Relaxed point defects in Mg4ZnSe5 (R3m)

Each is one defect in a periodic cell, named by the atoms that it adds and removes. Nearby atoms may have rearranged, and its site needn't be the most stable one. Unless it was free, the lattice is the bulk crystal's, which may come from another functional.

One Zn vacancy (Mg28Se35Zn6), relaxed in r2SCAN+rVV10:
69
Lattice="8.2926 7.1816 0 -18.6584 -3.5908 0 8.2926 4.7877 16.9885" pbc="T T T"
Mg -12.462 -0.019 0.033
Mg -8.279 -0.023 0.009
Mg -10.334 3.6 0.044
Mg -2.046 3.607 0
Se -14.536 -1.218 0.886
Se -10.372 -1.186 0.878
Se -8.272 2.367 0.915
Se -4.127 2.407 0.88
Se 0 2.391 0.914
Se 2.101 5.983 0.865
Se 6.228 5.986 0.864
Mg -14.489 -1.205 3.45
Mg -4.126 2.426 3.433
Mg 2.005 5.889 3.437
Mg 6.239 5.962 3.411
Mg -10.262 -1.26 3.451
Mg -8.309 2.372 3.487
Mg 0.065 2.509 3.493
Se -10.379 1.159 4.344
Se -6.188 1.169 4.297
Se -2.031 1.198 4.316
Se -8.266 4.763 4.302
Se 4.153 4.796 4.284
Se -4.116 4.806 4.352
Se 0.018 4.799 4.405
Zn -5.572 1.56 6.545
Zn 6.376 7.664 6.576
Zn 3.905 4.662 6.701
Zn 10.469 8.458 6.726
Zn -10.492 1.021 6.79
Zn -4.1 5.063 6.796
Se 1.954 3.538 7.489
Se -6.081 3.674 7.537
Se 8.466 7.012 7.535
Se 4.208 7.134 7.538
Se -12.641 0.17 7.586
Se -1.831 4.429 7.594
Se -0.589 6.5 7.596
Mg 2.076 3.57 10.002
Mg -6.208 3.589 10.118
Mg -2.057 3.771 10.122
Mg -0.153 7.08 10.12
Mg 4.133 7.205 10.136
Mg 8.278 7.188 10.108
Mg -12.509 0.02 10.153
Se -8.295 2.343 10.906
Se -4.097 2.435 10.935
Se -0.033 2.423 10.927
Se 2.031 5.987 10.911
Se 6.202 6.014 11.004
Se 12.39 9.559 11.011
Se -2.194 6.054 11.189
Mg -8.291 2.38 13.497
Mg -4.139 2.405 13.521
Mg 2.06 5.984 13.49
Mg 8.282 9.584 13.501
Mg 6.224 5.995 13.57
Mg 12.414 9.578 13.567
Mg -2.105 5.997 13.711
Se 0.012 4.783 14.431
Se 4.134 4.803 14.41
Se 2.077 8.374 14.394
Se 6.219 8.396 14.422
Se 10.337 8.361 14.403
Se -10.354 1.236 14.475
Se -4.194 4.771 14.47
Mg 4.155 4.799 16.976
Mg 2.073 8.366 16.973
Mg 10.348 8.373 16.978
